Relaxed structures: amorphous SiO2/HfO2 with an oxide layer of 75% Gd and 25% Ti

Each slab has the added oxide between SiO2 below and HfO2 above. Learned potentials melted, quenched and relaxed it. DFT then relaxed only its middle, for up to 12 steps.

A slab (Gd6Hf24O109Si24Ti2), relaxed in r2SCAN:
165
Lattice="10.5 0 0 0 10.5 0 0 0 29" pbc="T T F"
O 2.996 5.014 5.21
O 5.366 3.873 5.611
O 5.246 6.572 5.551
Si 4.455 5.193 5.913
O 7.318 8.254 6.146
O 0.257 4.085 6.175
Si 1.819 4.564 6.278
O 7.016 1.911 6.35
O 10.146 8.079 6.5
Si 5.887 7.631 6.636
O 3.101 0.407 6.731
O 2.465 3.141 6.799
Si 5.922 2.995 6.871
O 1.563 6.036 6.941
O 4.772 8.794 6.889
Si 8.675 8.676 6.983
O 8.685 10.321 7.032
O 2.119 8.527 7.317
Si 8.118 1.306 7.384
Si 0.922 7.451 7.38
Si 3.167 1.871 7.479
O 9.255 2.443 7.495
Si 3.418 9.474 7.464
O 4.739 2.2 7.627
Si 10.026 3.853 7.628
O 4.248 5.209 7.571
O 6.521 4.073 7.962
O 9.201 5.213 8.028
O 6.17 6.789 8.009
O 8.483 7.932 8.409
Si 5.619 5.339 8.481
O 7.323 1.287 8.799
O 0.644 3.569 8.782
O 2.486 1.594 8.935
Si 9.276 6.598 8.927
O 0.328 7.123 8.874
O 3.622 9.763 9.067
Si 1.333 2.458 9.727
O 5.538 5.385 10.079
Si 7.019 0.939 10.341
O 8.969 6.242 10.443
O 0.142 1.573 10.469
O 1.347 9.522 10.488
Si 2.97 9.65 10.536
O 5.584 1.6 10.736
O 7.05 9.913 10.826
O 2.046 3.257 10.904
O 9.353 3.809 10.885
O 6.89 7.458 11.185
O 3.613 8.355 11.225
O 9.356 8.781 11.309
O 8.054 1.674 11.377
Si 9.57 2.323 11.447
O 3.305 0.471 11.511
Si 6.134 6.056 11.462
Si 8.93 5.184 11.662
Si 7.768 8.718 11.678
Si 0.443 8.91 11.713
Si 4.5 1.482 11.932
O 7.297 5.019 12.036
O 1.134 7.54 12.242
O 2.54 5.297 12.337
O 4.048 2.968 12.39
Si 2.569 3.719 12.363
Ti 3.162 6.988 12.381
O 4.92 6.306 12.458
O 9.817 2.345 13.044
O 9.824 5.405 12.955
O 0.535 9.841 13.035
O 5.297 0.976 13.293
O 7.641 8.785 13.313
O 1.701 3.213 13.622
Gd 7.287 2.498 13.65
O 2.968 7.584 14.092
Gd 1.155 1.092 14.166
O 8.195 0.859 14.483
Gd 0.643 7.678 14.566
Gd 10.253 4.106 14.699
Si 7.492 8.073 14.78
Si 4.742 0.915 14.88
O 8.02 3.998 14.942
O 3.286 1.625 14.991
O 6.01 7.398 14.991
O 8.578 6.92 15.071
O 4.66 9.871 15.289
O 4.676 4.855 15.409
Hf 4.141 8.038 15.619
O 5.678 2.012 15.653
O 0.873 5.784 15.659
O 0.182 9.569 15.725
O 0.032 1.913 15.832
Hf 9.046 0.243 16.042
Ti 3.861 3.406 15.96
O 7.606 9.158 16.032
Gd 6.923 5.474 16.102
O 2.34 8.127 16.548
O 2.242 3.68 16.869
O 4.961 7.726 17.487
O 2.261 0.557 17.604
O 7.691 0.587 17.562
O 4.677 3.407 17.633
O 10.334 4.011 17.576
Hf 0.956 5.653 17.61
O 7.226 3.87 17.659
O 0.047 7.496 17.72
O 10.246 0.413 17.823
Hf 0.97 2.198 17.814
Hf 1.169 9.288 17.753
O 5.149 0.299 17.943
Hf 6.296 2.113 18.027
Hf 6.555 9.054 17.99
O 7.605 7.161 18.082
O 2.638 5.755 18.746
Hf 3.622 0.512 19.174
Gd 8.796 3.96 19.183
Hf 3.975 7.417 19.247
Hf 9.188 7.586 19.231
O 2.703 9.072 19.153
Hf 8.928 0.55 19.34
O 2.493 2.382 19.275
Hf 3.739 3.998 19.281
O 7.919 9.284 19.413
O 7.638 2.065 19.561
O 10.318 2.194 19.607
O 10.177 5.789 19.619
O 5.022 2.224 19.734
O 5.27 8.96 19.727
O 10.454 9.213 19.683
O 4.991 5.657 19.751
O 9.194 7.442 21.349
O 3.93 0.454 21.364
O 9.181 0.454 21.353
O 3.931 3.932 21.362
O 9.182 3.931 21.354
O 3.943 7.442 21.359
O 6.47 7.441 21.547
O 1.211 0.444 21.56
O 6.459 0.444 21.559
O 1.211 3.937 21.56
O 6.46 3.937 21.558
O 1.222 7.441 21.55
Hf 0.094 2.19 21.843
Hf 5.343 2.191 21.85
Hf 0.107 5.689 21.836
Hf 5.355 5.69 21.841
Hf 0.107 9.191 21.835
Hf 5.354 9.192 21.843
Hf 7.938 0.443 22.942
Hf 2.686 3.937 22.95
Hf 7.938 3.937 22.942
Hf 2.692 7.439 22.943
Hf 7.944 7.44 22.935
Hf 2.685 0.442 22.951
O 3.981 2.193 23.331
O 9.231 2.192 23.322
O 3.989 5.69 23.314
O 9.239 5.689 23.305
O 3.988 9.193 23.315
O 9.24 9.194 23.304
O 1.537 2.19 23.373
O 6.79 2.192 23.371
O 1.548 5.693 23.367
O 6.799 5.695 23.363
O 1.547 9.187 23.366
O 6.8 9.188 23.365

A slab (Gd6Hf24O109Si24Ti2), relaxed in r2SCAN:
165
Lattice="10.5 0 0 0 10.5 0 0 0 29" pbc="T T F"
O 10.183 8.895 5.027
O 0.717 1.18 5.25
O 9.416 6.224 5.298
O 10.373 3.712 5.376
O 7.665 4.291 5.648
O 4.187 0.811 5.745
Si 0.645 10.102 5.722
O 5.076 3.48 5.79
Si 9.2 7.764 5.793
O 7.568 8.087 5.847
O 2.51 2.918 5.927
O 2.205 9.547 5.878
Si 9.216 4.729 5.952
Si 0.905 2.618 6.053
O 4.89 8.663 6.2
Si 3.995 2.358 6.319
Si 6.223 4.49 6.396
O 5.842 6.102 6.357
Si 3.746 9.859 6.418
Si 6.169 7.696 6.656
O 10.27 10.38 7.055
O 9.73 7.758 7.328
O 9.373 4.705 7.582
O 0.59 2.769 7.673
O 4.166 2.169 7.939
O 6.368 3.982 7.923
O 3.679 10.112 8.039
Si 9.988 9.17 8.069
O 6.127 0.39 8.22
O 6.428 7.874 8.279
Si 10.389 3.931 8.595
Si 4.596 0.791 8.701
O 0.977 9.071 8.689
O 8.571 9.499 8.746
O 0.905 4.9 9.335
Si 7.229 10.282 9.264
Si 5.883 4.461 9.442
O 9.478 3.163 9.739
O 6.035 6.05 9.829
Si 6.838 7.466 9.804
O 4.386 4.076 9.953
O 7.823 1.064 10.062
O 1.833 7.161 10.228
Si 1.576 8.76 10.177
O 4.734 0.948 10.258
O 6.568 9.086 10.315
Si 8.148 2.598 10.45
O 6.952 3.664 10.352
Si 1.258 5.744 10.674
O 8.175 7.106 10.691
O 2.831 9.492 10.75
O 0.267 9.174 11.102
Si 3.81 4.158 11.495
O 2.368 4.919 11.499
O 10.421 6.008 11.564
Gd 4.705 9.833 11.715
Si 9.008 6.644 12.043
O 8.198 2.507 12.09
O 3.484 2.697 12.203
O 4.927 4.815 12.415
Si 10.193 9.401 12.551
O 9.28 0.215 12.696
O 4.887 7.975 12.877
O 6.648 0.298 13.016
Si 8.017 1.172 13.019
O 9.328 8.04 12.952
O 8.304 5.648 13.071
O 3.937 0.411 13.597
Si 3.845 2.072 13.636
Gd 6.623 4.334 13.553
O 0.697 9.439 13.834
O 5.31 2.449 14.259
Si 4.905 7.648 14.418
O 7.985 1.896 14.472
O 2.694 2.298 14.757
O 5.558 6.184 14.806
Hf 5.907 0.513 15.006
O 3.386 7.671 15.121
Ti 10.106 8.32 15.12
O 5.793 8.846 15.203
O 0.559 6.823 15.293
Gd 2.387 10.274 15.288
O 8.529 7.62 15.763
O 7.162 4.475 15.869
O 1.069 4.462 16.096
Gd 9.342 5.405 16.118
Hf 2.373 6.166 16.06
O 7.442 0.061 16.238
O 4.328 0.494 16.238
O 3.747 4.672 16.176
O 0.846 1.397 16.303
Gd 9.136 1.723 16.357
Ti 5.675 5.27 16.515
O 0.092 9.386 16.454
Hf 2.24 2.991 16.573
Hf 7.136 8.677 16.883
O 6.154 6.819 17.351
O 2.514 9.575 17.435
O 9.3 3.632 17.526
O 2.365 6.684 17.884
O 9.517 6.233 18.132
O 5.67 9.247 18.13
O 9.441 0.627 18.219
O 2.347 1.464 18.204
Hf 0.843 10.356 18.165
O 5.526 1.549 18.274
Hf 4.175 10.478 18.348
O 5.381 4.517 18.392
O 2.645 3.969 18.532
O 7.949 8.429 18.796
Si 4.008 4.554 19.226
Hf 9.392 4.603 19.332
O 0.576 8.63 19.364
Gd 5.783 7.522 19.524
O 7.91 3.244 19.736
Hf 2.234 7.432 19.69
Hf 9.369 7.495 19.735
O 3.753 8.626 19.681
O 0.262 3.204 19.847
Hf 9.252 1.652 19.876
Hf 2.251 2.38 19.94
Hf 6.039 2.377 19.866
O 3.881 5.952 20.094
O 0.677 0.742 20.213
O 7.913 6.004 20.24
O 3.897 0.837 20.257
O 7.468 0.829 20.344
O 4.166 3.376 20.345
O 0.427 6.03 20.279
O 2.307 1.961 21.91
O 5.806 1.959 21.91
O 9.313 1.964 21.912
O 2.305 7.211 21.908
O 5.81 7.208 21.906
O 9.317 7.213 21.909
O 2.304 4.684 22.107
O 5.806 4.681 22.103
O 9.307 4.684 22.103
O 2.308 9.934 22.11
O 5.807 9.931 22.104
O 9.309 9.934 22.108
Hf 0.558 0.549 22.396
Hf 4.056 0.547 22.395
Hf 7.556 0.546 22.395
Hf 0.556 5.801 22.392
Hf 4.054 5.796 22.389
Hf 7.555 5.796 22.391
Hf 2.303 3.211 23.495
Hf 5.804 3.21 23.495
Hf 9.307 3.213 23.495
Hf 2.308 8.46 23.495
Hf 5.807 8.457 23.493
Hf 9.31 8.462 23.497
O 0.557 1.919 23.868
O 4.055 1.914 23.868
O 7.553 1.914 23.866
O 0.553 4.361 23.922
O 4.055 4.356 23.916
O 7.555 4.357 23.918
O 0.557 7.167 23.869
O 4.058 7.162 23.862
O 7.558 7.164 23.862
O 0.559 9.61 23.925
O 4.059 9.604 23.92
O 7.555 9.606 23.921

A slab (Gd6Hf24O109Si24Ti2), relaxed in r2SCAN:
165
Lattice="10.5 0 0 0 10.5 0 0 0 29" pbc="T T F"
O 1.71 0.561 5.113
O 2.025 3.406 5.241
O 2.77 6.049 5.503
O 9.518 6.581 5.493
O 8.828 3.955 5.552
O 4.935 7.755 5.616
O 2.35 8.626 5.621
O 10.242 9.147 5.587
Si 1.447 2 5.834
O 10.325 1.927 5.957
Si 1.227 9.735 5.956
O 7.623 1.511 6.062
Si 3.375 7.465 6.071
Si 2.111 4.739 6.217
O 7.717 8.217 6.168
Si 8.882 2.516 6.329
Si 9.522 5.212 6.336
Si 9.323 7.994 6.275
Si 6.15 8.318 6.587
O 0.576 4.932 6.715
O 5.924 9.937 6.68
Si 6.875 0.625 7.228
O 2.175 1.933 7.291
O 3.033 4.495 7.512
O 1.116 10.161 7.546
O 8.635 5.38 7.703
O 3.365 7.484 7.697
O 9.944 7.774 7.781
O 8.842 2.826 7.927
O 5.944 7.46 7.967
O 8.086 10.448 8.073
O 5.98 1.523 8.22
Si 1.67 0.915 8.444
Si 8.258 4.146 8.678
Si 4.543 7.228 8.786
O 6.67 3.954 8.902
Si 3.412 4.455 9.055
Si 5.761 2.675 9.309
O 4.235 3.102 9.29
O 4.313 5.744 9.41
Si 9.737 7.974 9.373
O 2.775 0.264 9.459
O 0.849 1.91 9.478
O 8.089 8.166 9.567
Si 8.313 9.794 9.553
O 9.941 9.625 9.782
O 2.129 4.25 10.026
O 4.452 8.259 9.995
O 9.004 4.368 10.09
O 0.064 7.098 10.382
Si 1.516 2.877 10.623
O 7.476 0.001 10.716
O 6.054 2.18 10.816
Si 2.799 0.375 11.086
O 2.623 1.984 11.465
O 8.578 2.215 11.488
Si 9.31 3.638 11.488
Si 7.212 1.346 11.563
Si 4.278 8.473 11.591
O 0.392 3.333 11.697
O 4.115 10.127 11.682
O 1.526 10.242 11.866
O 3.006 7.724 12.216
Gd 0.881 8.072 12.169
O 5.643 7.942 12.277
O 8.815 4.559 12.72
O 6.915 1.064 13.111
O 7.977 7.097 13.176
Si 6.38 7.261 13.521
Si 8.974 5.895 13.626
O 10.486 6.474 13.633
Gd 1.108 0.659 13.893
O 5.894 5.773 13.978
O 0.294 9.207 14.098
O 9.769 1.897 14.186
Ti 8.046 1.443 14.543
O 6.143 8.271 14.791
O 8.673 5.431 15.181
Gd 3.391 5.64 15.444
O 2.681 0.097 15.521
O 7.714 2.978 15.534
O 4.698 3.872 15.502
Hf 6.421 4.584 15.603
Gd 0.015 7.651 15.634
O 2.538 7.798 15.588
O 8.155 0.155 15.725
O 1.369 2.289 15.775
Gd 10.103 3.614 15.798
O 1.263 5.423 16.21
Si 2.537 9.2 16.33
O 8.372 7.87 16.404
O 5.344 6.297 16.479
Ti 6.653 8.03 16.517
O 0.977 9.518 16.927
Hf 1.588 1.053 17.214
O 3.505 9.455 17.663
Gd 8.346 0.426 17.849
O 10.245 1.715 17.832
O 6.811 4.502 17.815
O 6.388 9.486 17.77
O 3.317 1.671 18.047
O 10.025 4.362 17.958
O 3.27 4.474 17.994
O 6.496 1.641 18.079
O 10.266 6.946 18.086
O 3.155 6.885 18.157
Hf 1.467 5.599 18.267
O 6.79 6.968 18.29
Hf 4.91 0.419 18.429
Hf 4.929 5.691 18.45
Hf 8.491 5.67 18.505
O 8.583 9.329 19.382
Hf 10.212 2.908 19.562
Hf 3.171 3.049 19.572
Hf 6.735 3.023 19.558
Hf 3.142 8.326 19.578
Hf 10.343 8.281 19.636
O 1.463 9.388 19.59
O 1.406 4.174 19.674
Hf 6.745 8.396 19.657
O 5.033 4.148 19.768
O 4.931 9.482 19.848
O 8.403 4.224 19.853
O 8.463 1.708 19.962
O 1.447 1.756 19.992
O 4.974 6.948 20.047
O 4.92 1.651 20.064
O 1.457 6.875 20.053
O 8.514 6.905 20.097
O 3.212 2.808 21.684
O 6.713 2.815 21.69
O 10.206 2.812 21.678
O 3.221 8.056 21.68
O 6.728 8.063 21.683
O 10.211 8.058 21.675
O 3.219 0.281 21.872
O 6.718 0.285 21.879
O 10.214 0.284 21.869
O 3.217 5.529 21.88
O 6.716 5.536 21.887
O 10.216 5.53 21.876
Hf 1.465 1.397 22.157
Hf 4.968 1.4 22.17
Hf 8.465 1.404 22.164
Hf 1.466 6.643 22.162
Hf 4.968 6.647 22.169
Hf 8.47 6.651 22.166
Hf 3.213 4.058 23.272
Hf 6.714 4.065 23.276
Hf 10.213 4.059 23.268
Hf 3.219 9.31 23.262
Hf 6.722 9.313 23.268
Hf 10.217 9.312 23.258
O 1.458 2.763 23.633
O 4.96 2.765 23.646
O 8.466 2.77 23.642
O 1.467 8.015 23.628
O 4.972 8.016 23.639
O 8.477 8.019 23.64
O 1.464 5.206 23.696
O 4.962 5.209 23.7
O 8.467 5.213 23.697
O 1.468 10.457 23.683
O 4.967 10.457 23.692
O 8.47 10.463 23.69

A slab (Gd6Hf24O109Si24Ti2), relaxed in r2SCAN:
165
Lattice="10.5 0 0 0 10.5 0 0 0 29" pbc="T T F"
O 8.546 9.016 5.151
O 9.991 1.163 5.348
O 8.214 6.169 5.38
O 1.482 3.083 5.776
O 9.409 3.753 5.793
Si 7.879 7.685 5.914
Si 9.007 10.452 5.902
O 6.736 4.058 5.976
O 7.59 0.715 6.119
Si 10.462 2.546 6.137
O 2.165 5.665 6.059
O 6.249 7.796 6.069
Si 8.198 4.75 6.223
O 4.088 3.887 6.396
O 3.49 7.952 6.363
Si 2.477 4.132 6.544
O 5.176 10.099 6.585
Si 4.969 8.501 6.807
Si 5.566 3.624 7.025
Si 2.273 7.023 6.957
O 0.841 7.789 7.007
Si 6.334 0.602 7.137
O 9.816 9.944 7.227
O 5.664 2.043 7.337
O 8.616 7.689 7.352
O 10.492 2.224 7.719
Si 10.016 8.405 7.728
O 8.33 4.993 7.84
O 2.137 4.033 8.129
O 5.89 4.426 8.424
O 4.992 8.235 8.396
O 6.987 0.029 8.502
O 2.608 6.528 8.482
O 1.164 0.304 9.021
Si 10.496 1.457 9.146
Si 7.31 4.896 9.104
Si 2.497 5.147 9.287
O 9.907 8.073 9.322
O 3.895 10.384 9.612
O 9.077 0.877 9.699
O 7.52 6.434 9.708
Si 4.242 8.728 9.741
O 2.543 8.506 9.931
Si 2.288 10.133 9.95
Si 7.636 0.121 9.961
Si 8.545 7.65 10.219
O 0.494 2.541 10.256
O 7.844 3.883 10.322
O 1.173 5.126 10.283
O 3.686 5.122 10.337
O 7.793 9.09 10.429
O 6.529 0.866 10.924
O 4.859 8.057 11.033
Si 0.867 3.805 11.161
O 1.846 0.057 11.447
O 9.093 7.22 11.656
Si 8.483 3.551 11.796
O 4.727 2.68 11.877
Gd 3.538 6.594 11.944
O 10.011 4.308 11.996
Si 5.455 1.244 12.086
O 2.062 3.438 12.204
O 8.903 2.086 12.272
O 4.231 0.249 12.459
Si 2.717 10.352 12.792
Si 3.628 3.451 12.861
O 7.562 4.254 12.972
O 4.138 4.94 13.21
Gd 9.983 6.36 13.287
O 2.864 8.815 13.276
O 6.34 1.17 13.468
O 1.57 6.791 13.633
O 1.675 0.534 13.874
Gd 10.117 1.715 14.066
O 3.546 2.672 14.272
Si 7.756 4.09 14.61
Si 2.386 7.856 14.554
O 8.957 0.073 14.888
O 9.168 4.888 14.853
Ti 7.056 0.875 15.047
O 8.161 2.544 14.988
O 3.735 7.305 15.213
O 9.427 7.503 15.238
O 6.569 4.714 15.51
O 6.739 9.481 15.596
O 3.729 0.057 15.669
Ti 2.03 0.202 15.73
O 1.568 8.822 15.678
Gd 4.59 3.697 15.856
O 0.924 1.764 16.132
O 1.045 5.465 16.103
O 5.921 1.736 16.203
Hf 8.635 9.087 16.205
Gd 4.834 8.761 16.484
Hf 9.69 5.911 16.555
O 4.186 5.458 17.544
O 8.284 7.274 17.54
O 10.054 9.635 17.536
O 2.957 3.408 17.64
O 8.622 4.443 17.558
O 7.848 0.267 17.692
Hf 2.139 5.495 17.733
O 2.115 0.19 17.899
Gd 6.582 5.625 17.911
O 2.787 7.49 17.862
Hf 1.325 2.264 18.029
O 5.814 3.491 18.048
Hf 6.316 1.507 18.219
O 0.279 6.872 18.244
O 5.012 10.426 18.151
O 5.58 7.682 18.296
Hf 1.283 8.777 18.295
O 0.55 4.101 18.558
O 10.211 1.778 19.097
Hf 9.117 0.085 19.256
Hf 9.207 3.665 19.3
Hf 3.616 0.378 19.429
Hf 4.248 3.803 19.363
Hf 4.133 7.044 19.406
Hf 9.128 7.428 19.436
O 4.975 1.899 19.732
O 7.82 2.029 19.712
O 2.461 2.034 19.813
O 2.701 5.44 19.769
O 5.335 5.446 19.836
O 8.242 5.544 19.825
O 0.017 8.991 19.832
O 2.828 8.986 19.847
O 7.919 8.98 19.865
O 3.817 0.242 21.48
O 9.069 0.245 21.489
O 3.816 3.746 21.482
O 9.066 3.748 21.489
O 3.818 7.245 21.48
O 9.068 7.244 21.488
O 1.289 0.25 21.68
O 6.541 0.252 21.68
O 1.288 3.749 21.677
O 6.54 3.751 21.68
O 1.29 7.249 21.679
O 6.542 7.251 21.682
Hf 2.403 2 21.965
Hf 7.655 2.001 21.972
Hf 2.404 5.499 21.965
Hf 7.656 5.5 21.974
Hf 2.405 8.999 21.965
Hf 7.657 9 21.973
Hf 5.068 0.248 23.066
Hf 10.321 0.249 23.072
Hf 5.069 3.749 23.066
Hf 10.321 3.749 23.071
Hf 5.069 7.249 23.067
Hf 10.321 7.248 23.071
O 3.774 1.998 23.436
O 9.025 2.001 23.445
O 3.775 5.501 23.437
O 9.026 5.501 23.447
O 3.775 8.997 23.438
O 9.027 8.996 23.446
O 0.967 2 23.493
O 6.215 2 23.493
O 0.968 5.498 23.492
O 6.215 5.499 23.494
O 0.967 9 23.492
O 6.215 9.002 23.493

A slab (Gd6Hf24O109Si24Ti2), relaxed in r2SCAN:
165
Lattice="10.5 0 0 0 10.5 0 0 0 29" pbc="T T F"
O 1.194 2.421 5.184
O 9.444 0.815 5.543
O 3.773 2.955 5.609
O 1.853 4.984 5.566
O 1.628 7.661 5.661
O 5.391 8.342 5.817
O 7.312 9.922 5.842
Si 2.246 3.444 5.901
O 3.962 6.274 5.887
O 5.031 0.62 5.957
Si 0.433 1.247 6.005
O 1.341 10.381 5.962
O 9.752 8.802 6.132
Si 2.404 6.354 6.256
O 6.418 5.698 6.388
Si 0.856 8.887 6.4
Si 5.823 9.786 6.431
Si 8.786 10.09 6.395
Si 4.861 2.137 6.516
O 6.269 3.005 6.528
Si 5.295 6.881 6.531
Si 6.443 4.4 7.38
O 0.125 1.775 7.509
O 2.088 3.343 7.5
O 2.34 6.485 7.885
O 1.108 8.76 7.997
O 8.699 10.322 8.01
O 4.353 1.982 8.067
O 5.27 7.155 8.133
O 5.719 9.681 8.06
O 5.158 4.375 8.376
O 7.704 4.504 8.411
Si 0.986 2.712 8.489
Si 1.553 7.498 8.899
Si 5.941 8.342 8.988
O 0.121 3.906 9.136
Si 4.526 3.135 9.181
O 7.513 8.284 9.185
Si 8.269 9.729 9.446
O 1.63 1.711 9.593
O 0.416 6.595 9.563
O 3.254 3.817 9.886
O 7.247 0.328 10.129
Si 7.907 4.407 10.06
O 2.533 7.983 10.071
Si 0.18 5.134 10.173
O 8.062 2.816 10.294
O 5.486 2.515 10.356
O 5.084 8.545 10.355
O 9.371 9.256 10.506
O 9.162 5.225 10.643
Si 6.929 1.764 10.776
O 3.225 10.403 10.893
Si 2.012 1.016 11.028
Si 3.592 8.814 10.955
O 6.864 5.032 11.222
O 1.229 4.69 11.325
Si 2.609 3.846 11.366
O 0.765 0.451 11.783
O 2.628 2.314 11.894
O 7.716 7.643 11.941
Si 8.977 8.743 12.029
O 3.604 4.678 12.329
O 6.771 1.837 12.373
Si 7.341 6.154 12.483
O 3.532 8.189 12.491
O 10.248 8.111 12.79
O 8.534 10.071 12.84
Gd 5.537 3.675 12.978
O 5.929 5.956 13.321
O 8.466 5.676 13.517
Hf 3.171 6.043 13.832
Gd 0.411 10.451 13.816
Si 3.796 8.994 14.005
O 5.239 9.675 14.027
Gd 6.981 0.408 14.13
O 1.399 6.014 14.326
O 2.481 9.851 14.284
O 10.426 2.09 14.721
O 5.451 2.2 14.668
Gd 9.915 6.924 14.653
O 3.928 7.583 14.902
O 4.154 4.707 14.995
O 9.584 9.13 15.137
Gd 5.909 6.448 15.607
O 8.212 0.994 15.952
Hf 4.951 3.245 16.199
O 7.574 7.552 16.183
Ti 9.823 1.851 16.312
O 6.588 4.38 16.259
Si 10.11 9.257 16.645
O 0.397 0.236 16.654
O 0.604 7.982 16.748
O 3.392 2.824 17.492
O 0.775 2.499 17.847
O 8.7 2.74 17.806
O 8.89 9.338 17.765
O 5.953 2.529 17.912
O 3.095 9.434 17.914
O 0.741 5.718 17.995
O 3.231 5.971 17.958
O 5.946 6.169 17.963
O 6.071 9.37 18.001
Gd 7.349 0.717 18.072
O 8.508 5.946 18.079
Hf 7.394 7.719 18.195
Hf 1.899 0.61 18.315
Hf 2.1 4.26 18.348
Hf 7.372 4.307 18.266
Hf 1.971 7.639 18.306
O 0.785 9.469 18.8
O 3.566 0.848 19.449
Hf 4.662 9.483 19.434
Hf 4.717 2.491 19.549
Hf 9.976 2.531 19.541
Hf 9.95 5.92 19.534
Hf 4.661 6.064 19.527
O 8.936 0.67 19.632
O 3.569 7.764 19.722
O 8.847 7.826 19.745
Ti 9.739 9.463 19.723
O 3.557 4.196 19.754
O 8.804 4.187 19.833
O 6.1 4.259 19.892
O 6.018 0.778 19.976
O 0.978 1.078 20.014
O 0.853 4.147 19.982
O 0.922 7.375 20
O 6.092 7.712 19.98
O 4.935 2.482 21.627
O 10.185 2.483 21.626
O 4.934 5.985 21.626
O 10.184 5.985 21.625
O 4.934 9.482 21.625
O 10.184 9.485 21.624
O 2.213 2.476 21.822
O 7.463 2.477 21.823
O 2.212 5.974 21.821
O 7.463 5.975 21.824
O 2.212 9.476 21.822
O 7.462 9.476 21.821
Hf 1.099 0.726 22.11
Hf 6.349 0.725 22.109
Hf 1.1 4.226 22.11
Hf 6.35 4.227 22.111
Hf 1.1 7.726 22.108
Hf 6.35 7.726 22.11
Hf 3.685 2.475 23.212
Hf 8.936 2.476 23.212
Hf 3.685 5.975 23.211
Hf 8.936 5.976 23.21
Hf 3.686 9.474 23.21
Hf 8.936 9.476 23.21
O 2.54 0.725 23.636
O 4.981 0.728 23.582
O 7.79 0.726 23.634
O 10.231 0.731 23.584
O 2.539 4.225 23.636
O 4.98 4.23 23.583
O 7.79 4.226 23.639
O 10.231 4.231 23.58
O 2.54 7.724 23.634
O 4.981 7.73 23.583
O 7.791 7.726 23.635
O 10.231 7.731 23.581
